Relaxed structures: Cmcm YGe3(010) on F-43m BN(100)

4 cells of YGe3(010) on 10 of BN(100), with [100] along [02-1]; the film is strained by +3.9% and +1.0% in the plane and −1.3% along its normal. The learned potential PET-MAD placed the film on the substrate, for up to three pairs of terminations. DFT then relaxed up to 6 Å on each side of the interface, with the rest of the substrate held and the rest of the film rigid, and the same atoms of each slab alone.

The interface (80 B, 48 Ge, 80 N and 16 Y atoms), relaxed in r2SCAN+rVV10:
224
Lattice="-2.5531 7.6592 0 -7.6592 -2.5531 0 0 0 48" pbc="T T F"
N -5.109 -1.272 6.629
N -7.662 1.281 6.629
N -2.555 1.281 6.629
N -5.109 3.834 6.629
N -2.556 6.387 6.629
B -6.102 -1.276 7.582
B -4.116 -1.275 7.582
B -8.655 1.277 7.582
B -6.669 1.278 7.582
B -3.549 1.277 7.582
B -1.563 1.278 7.582
B -9.222 3.831 7.582
B -6.102 3.83 7.582
B -4.116 3.831 7.582
B -3.549 6.383 7.582
N -6.384 0 8.408
N -3.83 0 8.408
N -1.278 0 8.408
N -8.937 2.553 8.408
N -6.383 2.553 8.408
N -3.831 2.553 8.408
N -1.277 2.553 8.408
N -8.936 5.106 8.408
N -6.384 5.106 8.408
N -3.83 5.106 8.408
B -7.659 -2.532 9.331
B -7.659 -0.02 9.332
B -5.106 0.021 9.331
B -2.553 -0.02 9.332
B -5.106 2.533 9.332
B -7.659 2.574 9.331
B -2.553 2.574 9.331
B -7.659 5.086 9.332
B -5.106 5.127 9.331
B -2.553 5.086 9.332
N -7.66 -1.277 10.222
N -5.107 -1.276 10.212
N -7.66 1.277 10.212
N -5.107 1.276 10.222
N -2.554 1.277 10.212
N -7.66 3.829 10.222
N -5.107 3.83 10.212
N -2.554 3.829 10.222
N -5.107 6.383 10.222
N -2.554 6.383 10.212
B -6.383 -1.276 11.122
B -3.83 -1.276 11.122
B -6.383 1.276 11.122
B -3.83 1.276 11.122
B -1.276 1.277 11.122
B -8.936 3.83 11.122
B -6.383 3.83 11.122
B -3.83 3.83 11.122
B -1.276 3.83 11.122
B -3.83 6.383 11.122
N -6.383 0 12.024
N -3.83 0 12.024
N -1.276 0 12.024
N -8.936 2.553 12.024
N -6.383 2.553 12.024
N -3.83 2.553 12.024
N -1.276 2.553 12.024
N -8.936 5.106 12.024
N -6.383 5.106 12.024
N -3.83 5.106 12.024
B -7.659 0 12.927
B -5.106 0 12.927
B -2.553 0 12.927
B 0 0 12.927
B -7.659 2.553 12.927
B -5.106 2.553 12.927
B -2.553 2.553 12.927
B -7.659 5.106 12.927
B -5.106 5.106 12.927
B -2.553 5.106 12.927
N -7.659 -1.276 13.83
N -5.106 -1.276 13.83
N -7.659 1.276 13.83
N -5.106 1.277 13.83
N -2.553 1.276 13.83
N -7.659 3.83 13.83
N -5.106 3.83 13.83
N -2.553 3.83 13.83
N -5.106 6.383 13.83
N -2.553 6.383 13.83
B -6.383 -1.276 14.732
B -3.83 -1.276 14.732
B -6.383 1.276 14.732
B -3.83 1.276 14.732
B -1.276 1.277 14.732
B -8.936 3.83 14.732
B -6.383 3.83 14.732
B -3.83 3.83 14.732
B -1.276 3.83 14.732
B -3.83 6.383 14.732
N -6.383 0 15.635
N -3.83 0 15.635
N -1.276 0 15.635
N -8.936 2.553 15.635
N -6.383 2.553 15.635
N -3.83 2.553 15.635
N -1.276 2.553 15.635
N -8.936 5.106 15.635
N -6.383 5.106 15.635
N -3.83 5.106 15.635
B -7.659 0 16.538
B -5.106 0 16.538
B -2.553 0 16.538
B 0 0 16.538
B -7.659 2.553 16.538
B -5.106 2.553 16.538
B -2.553 2.553 16.538
B -7.659 5.106 16.538
B -5.106 5.106 16.538
B -2.553 5.106 16.538
N -7.636 -1.278 17.427
N -5.09 -1.279 17.444
N -7.667 1.277 17.424
N -5.113 1.28 17.41
N -2.55 1.273 17.424
N -5.11 3.837 17.441
N -2.566 3.824 17.438
N -7.665 3.827 17.458
N -5.104 6.388 17.476
N -2.559 6.382 17.454
B -6.346 -1.26 18.334
B -6.392 1.286 18.303
B -3.836 1.281 18.304
B -1.255 1.288 18.312
B -6.372 3.821 18.349
B -1.285 3.797 18.33
B -3.842 -1.249 18.381
B -8.97 3.801 18.36
B -3.852 3.809 18.351
B -3.802 6.41 18.389
N -6.358 0.028 19.208
N -3.856 2.526 19.208
N -1.26 2.525 19.199
N -6.402 2.558 19.231
N -3.836 0.044 19.252
N -1.231 0.062 19.27
N -8.977 2.5 19.26
N -8.926 5.104 19.283
N -6.387 5.097 19.315
N -3.826 5.092 19.321
B -5.135 2.326 20.042
B -7.625 -2.155 20.09
B -7.639 0.015 20.099
B -5.106 0.311 20.056
B -2.531 2.394 20.131
B -7.696 2.513 20.146
B -2.559 4.68 20.104
B -7.667 4.76 20.097
B -5.1 5.423 20.114
B -2.539 0.179 20.198
N -2.567 3.631 21.046
N -5.076 6.52 20.995
N -7.466 -1.157 21.092
N -5.186 1.317 21.087
N -7.794 3.734 21.081
Y -7.359 1.072 22.476
Y -3.59 2.338 22.619
Y -8.773 4.98 22.793
Y -4.904 6.255 23.118
Ge -4.912 -0.209 23.842
Ge -6.083 3.664 23.76
Ge -2.319 4.983 23.789
Ge -1.117 1.157 23.875
Ge -8.052 3.034 25.3
Ge -6.812 -0.785 25.402
Ge -4.197 4.284 25.415
Ge -3.024 0.505 25.479
Y -5.532 1.768 26.34
Y -1.676 3.058 26.335
Y -6.798 5.572 26.331
Y -2.957 6.87 26.335
Ge -4.877 -0.152 28.557
Ge -7.428 1.121 28.593
Ge -1.047 1.125 28.557
Ge -3.598 2.397 28.593
Ge -6.153 3.678 28.557
Ge -8.705 4.95 28.593
Ge -2.324 4.954 28.557
Ge -4.875 6.227 28.593
Ge -4.875 -0.155 31.022
Ge -1.045 1.122 31.022
Ge -6.151 3.675 31.022
Ge -2.322 4.951 31.022
Ge -7.428 1.124 31.058
Ge -3.599 2.401 31.058
Ge -8.705 4.954 31.058
Ge -4.875 6.231 31.058
Y -6.79 -0.79 33.276
Y -2.96 0.487 33.276
Y -8.066 3.04 33.276
Y -4.237 4.317 33.276
Ge -5.513 1.763 34.203
Ge -1.683 3.04 34.203
Ge -6.79 5.593 34.203
Ge -2.96 6.87 34.203
Ge -7.428 1.125 35.792
Ge -3.599 2.401 35.792
Ge -8.705 4.954 35.792
Ge -4.875 6.231 35.792
Y -4.875 -0.152 36.724
Y -1.046 1.125 36.724
Y -6.152 3.678 36.724
Y -2.322 4.954 36.724
Ge -6.786 -0.789 38.998
Ge -2.956 0.487 38.998
Ge -5.539 1.754 38.967
Ge -8.062 3.04 38.998
Ge -1.71 3.031 38.967
Ge -4.233 4.317 38.998
Ge -6.816 5.584 38.967
Ge -2.986 6.86 38.967
Ge -6.805 -0.793 41.487
Ge -2.976 0.484 41.487
Ge -5.523 1.76 41.466
Ge -8.082 3.037 41.487
Ge -1.694 3.036 41.466
Ge -4.252 4.313 41.487
Ge -6.8 5.589 41.466
Ge -2.97 6.866 41.466

The strained slab of Cmcm YGe3(010) alone (48 Ge and 16 Y atoms), relaxed in r2SCAN+rVV10:
64
Lattice="-2.5531 7.6592 0 -7.6592 -2.5531 0 0 0 32" pbc="T T F"
Y -7.407 1.124 6.865
Y -3.577 2.401 6.865
Y -8.684 4.954 6.865
Y -4.854 6.23 6.865
Ge -4.854 -0.152 7.344
Ge -1.024 1.124 7.344
Ge -6.13 3.677 7.344
Ge -2.301 4.954 7.344
Ge -6.769 -0.791 9.094
Ge -2.94 0.486 9.094
Ge -8.046 3.039 9.094
Ge -4.216 4.315 9.094
Y -5.493 1.762 10
Y -1.663 3.039 10
Y -6.769 5.592 10
Y -2.94 6.868 10
Ge -4.854 -0.153 12.197
Ge -7.406 1.12 12.232
Ge -1.025 1.124 12.197
Ge -3.576 2.396 12.232
Ge -6.131 3.677 12.197
Ge -8.682 4.949 12.232
Ge -2.301 4.954 12.197
Ge -4.853 6.226 12.232
Ge -4.853 -0.156 14.662
Ge -7.406 1.124 14.698
Ge -1.023 1.121 14.662
Ge -3.576 2.4 14.698
Ge -6.129 3.674 14.662
Ge -8.683 4.953 14.698
Ge -2.299 4.95 14.662
Ge -4.853 6.23 14.698
Y -6.767 -0.79 16.915
Y -2.938 0.486 16.915
Y -8.044 3.039 16.915
Y -4.214 4.316 16.915
Ge -5.491 1.763 17.842
Ge -1.661 3.039 17.842
Ge -6.767 5.592 17.842
Ge -2.938 6.869 17.842
Ge -7.406 1.124 19.432
Ge -3.576 2.401 19.432
Ge -8.682 4.954 19.432
Ge -4.853 6.23 19.432
Y -4.853 -0.153 20.363
Y -1.024 1.124 20.363
Y -6.13 3.677 20.363
Y -2.3 4.954 20.363
Ge -6.764 -0.79 22.637
Ge -2.934 0.486 22.637
Ge -5.517 1.754 22.607
Ge -8.04 3.039 22.637
Ge -1.687 3.03 22.607
Ge -4.21 4.316 22.637
Ge -6.793 5.583 22.607
Ge -2.964 6.86 22.607
Ge -6.783 -0.793 25.126
Ge -2.953 0.483 25.126
Ge -5.501 1.759 25.106
Ge -8.059 3.036 25.126
Ge -1.671 3.035 25.106
Ge -4.23 4.313 25.126
Ge -6.777 5.588 25.106
Ge -2.948 6.865 25.106

The interface (80 B, 48 Ge, 80 N and 16 Y atoms), relaxed in r2SCAN+rVV10:
224
Lattice="-2.5531 7.6592 0 -7.6592 -2.5531 0 0 0 48" pbc="T T F"
B -5.109 0.002 7.098
B -0.003 0.002 7.098
B -7.662 2.555 7.098
B -2.556 2.555 7.098
B -5.109 5.108 7.098
N -7.661 -1.284 7.482
N -5.107 -1.267 7.479
N -7.66 1.286 7.479
N -5.107 1.27 7.482
N -2.554 1.286 7.479
N -7.661 3.823 7.482
N -5.107 3.839 7.479
N -2.554 3.823 7.482
N -5.107 6.376 7.482
N -2.554 6.392 7.479
B -6.383 -1.276 8.386
B -3.828 -1.276 8.387
B -6.382 1.277 8.387
B -3.83 1.277 8.386
B -1.276 1.277 8.387
B -8.935 3.831 8.387
B -6.383 3.83 8.386
B -3.828 3.83 8.387
B -1.277 3.83 8.386
B -3.83 6.383 8.386
N -6.395 0 9.293
N -3.817 0 9.294
N -1.289 0 9.293
N -8.948 2.553 9.293
N -6.37 2.553 9.294
N -3.842 2.553 9.293
N -1.264 2.553 9.294
N -8.923 5.106 9.294
N -6.395 5.106 9.293
N -3.817 5.106 9.294
B -7.658 0.001 10.201
B -5.106 0 10.2
B -2.552 0.001 10.201
B 0 0 10.2
B -7.659 2.553 10.2
B -5.105 2.554 10.201
B -2.553 2.553 10.2
B -7.658 5.107 10.201
B -5.106 5.106 10.2
B -2.552 5.107 10.201
N -7.659 -1.276 11.09
N -5.106 -1.276 11.09
N -7.659 1.276 11.09
N -5.106 1.277 11.09
N -2.553 1.276 11.09
N -7.659 3.83 11.09
N -5.106 3.83 11.09
N -2.553 3.83 11.09
N -5.106 6.383 11.09
N -2.553 6.383 11.09
B -6.383 -1.276 11.993
B -3.83 -1.276 11.993
B -6.383 1.276 11.993
B -3.83 1.276 11.993
B -1.276 1.277 11.993
B -8.936 3.83 11.993
B -6.383 3.83 11.993
B -3.83 3.83 11.993
B -1.276 3.83 11.993
B -3.83 6.383 11.993
N -6.383 0 12.895
N -3.83 0 12.895
N -1.276 0 12.895
N -8.936 2.553 12.895
N -6.383 2.553 12.895
N -3.83 2.553 12.895
N -1.276 2.553 12.895
N -8.936 5.106 12.895
N -6.383 5.106 12.895
N -3.83 5.106 12.895
B -7.659 0 13.798
B -5.106 0 13.798
B -2.553 0 13.798
B 0 0 13.798
B -7.659 2.553 13.798
B -5.106 2.553 13.798
B -2.553 2.553 13.798
B -7.659 5.106 13.798
B -5.106 5.106 13.798
B -2.553 5.106 13.798
N -7.659 -1.276 14.701
N -5.106 -1.276 14.701
N -7.659 1.276 14.701
N -5.106 1.277 14.701
N -2.553 1.276 14.701
N -7.659 3.83 14.701
N -5.106 3.83 14.701
N -2.553 3.83 14.701
N -5.106 6.383 14.701
N -2.553 6.383 14.701
B -6.383 -1.276 15.603
B -3.83 -1.276 15.603
B -6.383 1.276 15.603
B -3.83 1.276 15.603
B -1.276 1.277 15.603
B -8.936 3.83 15.603
B -6.383 3.83 15.603
B -3.83 3.83 15.603
B -1.276 3.83 15.603
B -3.83 6.383 15.603
N -6.383 0 16.506
N -3.83 0 16.506
N -1.276 0 16.506
N -8.936 2.553 16.506
N -6.383 2.553 16.506
N -3.83 2.553 16.506
N -1.276 2.553 16.506
N -8.936 5.106 16.506
N -6.383 5.106 16.506
N -3.83 5.106 16.506
B -7.662 0.004 17.403
B -5.106 0.004 17.401
B -2.553 -0.002 17.407
B -7.659 2.553 17.404
B -5.101 2.554 17.414
B -2.557 2.562 17.414
B -7.656 5.098 17.406
B -5.103 5.099 17.413
B -2.558 5.107 17.413
B -2.552 7.651 17.401
N -7.66 -1.285 18.298
N -5.11 -1.271 18.3
N -7.665 1.278 18.3
N -5.105 1.265 18.3
N -2.552 1.285 18.308
N -7.652 3.825 18.306
N -5.093 3.84 18.331
N -2.562 3.822 18.331
N -5.106 6.372 18.311
N -2.56 6.392 18.304
B -6.385 -1.28 19.193
B -3.847 -1.275 19.194
B -8.937 1.321 19.23
B -6.397 1.319 19.204
B -3.842 1.28 19.207
B -1.261 1.269 19.194
B -8.923 3.786 19.205
B -6.378 3.785 19.232
B -3.819 6.381 19.213
B -3.828 3.83 19.268
N -6.426 -0.019 20.096
N -3.802 -0.007 20.089
N -1.32 0.008 20.097
N -6.345 2.539 20.066
N -1.225 2.519 20.119
N -8.976 2.566 20.067
N -8.903 5.122 20.102
N -6.441 5.138 20.125
N -3.895 2.532 20.167
N -3.764 5.128 20.17
B -2.563 -0.002 20.922
B -7.646 0.093 20.857
B -5.212 2.462 20.945
B -7.681 5.008 20.86
B -2.447 5.192 20.947
Ge -2.538 2.163 21.511
Ge -5.126 5.492 21.513
Ge -5.127 0.201 21.554
Ge -2.542 7.459 21.557
Ge -7.656 0.634 22.809
Ge -5.359 3.4 22.83
Ge -2.299 4.255 22.831
Ge -7.67 4.44 22.806
Y -6.385 -1.288 24.699
Y -2.557 -0.012 24.761
Y -7.662 2.542 24.937
Y -3.83 3.818 25.178
Ge -5.067 1.208 25.743
Ge -2.597 6.43 25.744
Ge -1.281 2.466 25.772
Ge -6.384 5.17 25.771
Ge -7.023 0.627 27.377
Ge -3.194 1.903 27.377
Ge -8.3 4.457 27.377
Ge -4.47 5.733 27.377
Y -4.47 -0.65 28.309
Y -0.641 0.627 28.309
Y -5.747 3.18 28.309
Y -1.917 4.456 28.309
Ge -5.11 1.265 30.527
Ge -1.28 2.542 30.527
Ge -6.386 5.095 30.527
Ge -2.557 6.371 30.527
Ge -6.385 -1.292 30.562
Ge -2.555 -0.016 30.562
Ge -7.661 2.537 30.562
Ge -3.832 3.814 30.562
Ge -6.385 -1.288 33.028
Ge -2.556 -0.012 33.028
Ge -5.108 1.262 32.992
Ge -7.662 2.541 33.028
Ge -1.279 2.539 32.992
Ge -3.832 3.818 33.028
Ge -6.385 5.092 32.992
Ge -2.555 6.368 32.992
Y -7.023 0.627 35.245
Y -3.193 1.904 35.245
Y -8.299 4.457 35.245
Y -4.47 5.734 35.245
Ge -4.47 -0.649 36.172
Ge -0.64 0.627 36.172
Ge -5.746 3.18 36.172
Ge -1.917 4.457 36.172
Ge -6.387 -1.293 37.794
Ge -2.557 -0.016 37.794
Ge -7.663 2.537 37.794
Ge -3.834 3.813 37.794
Y -5.112 1.26 38.596
Y -1.282 2.537 38.596
Y -6.389 5.09 38.596
Y -2.559 6.366 38.596
Ge -4.452 -0.642 41.005
Ge -7.024 0.613 41.019
Ge -0.622 0.635 41.005
Ge -3.194 1.89 41.019
Ge -5.728 3.188 41.005
Ge -8.3 4.443 41.019
Ge -1.899 4.465 41.005
Ge -4.47 5.719 41.019

The strained slab of Cmcm YGe3(010) alone (48 Ge and 16 Y atoms), relaxed in r2SCAN+rVV10:
64
Lattice="-2.5531 7.6592 0 -7.6592 -2.5531 0 0 0 32" pbc="T T F"
Ge -7.608 -1.722 6.53
Ge -5.126 -0.894 6.529
Ge -8.884 2.108 6.529
Ge -6.402 2.935 6.53
Ge -5.006 1.273 7.789
Ge -1.344 2.494 7.789
Ge -6.283 5.103 7.789
Ge -2.62 6.323 7.789
Y -2.536 -0.033 9.113
Y -3.813 3.797 9.112
Y -6.366 -1.309 9.372
Y -7.642 2.52 9.372
Ge -5.103 1.237 10.3
Ge -1.245 2.523 10.3
Ge -6.38 5.067 10.3
Ge -2.521 6.353 10.3
Ge -7.004 0.607 11.84
Ge -3.175 1.883 11.84
Ge -8.281 4.437 11.84
Ge -4.451 5.713 11.84
Y -4.451 -0.67 12.771
Y -0.622 0.607 12.771
Y -5.728 3.16 12.771
Y -1.898 4.436 12.771
Ge -6.366 -1.312 15.024
Ge -2.536 -0.036 15.024
Ge -5.091 1.245 14.989
Ge -7.642 2.517 15.024
Ge -1.261 2.522 14.989
Ge -3.813 3.794 15.024
Ge -6.367 5.075 14.989
Ge -2.538 6.351 14.989
Ge -6.366 -1.308 17.49
Ge -2.537 -0.032 17.49
Ge -5.089 1.242 17.454
Ge -7.643 2.521 17.49
Ge -1.26 2.519 17.454
Ge -3.813 3.798 17.49
Ge -6.366 5.072 17.454
Ge -2.536 6.348 17.454
Y -7.004 0.607 19.707
Y -3.174 1.884 19.707
Y -8.28 4.437 19.707
Y -4.451 5.713 19.707
Ge -4.451 -0.669 20.634
Ge -0.621 0.607 20.634
Ge -5.727 3.16 20.634
Ge -1.898 4.437 20.634
Ge -6.368 -1.313 22.257
Ge -2.538 -0.036 22.257
Ge -7.644 2.517 22.257
Ge -3.815 3.793 22.257
Y -5.093 1.24 23.059
Y -1.263 2.517 23.059
Y -6.37 5.069 23.059
Y -2.54 6.346 23.059
Ge -4.433 -0.662 25.467
Ge -7.005 0.593 25.482
Ge -0.603 0.615 25.467
Ge -3.175 1.87 25.482
Ge -5.709 3.168 25.467
Ge -8.281 4.423 25.482
Ge -1.88 4.445 25.467
Ge -4.451 5.699 25.482
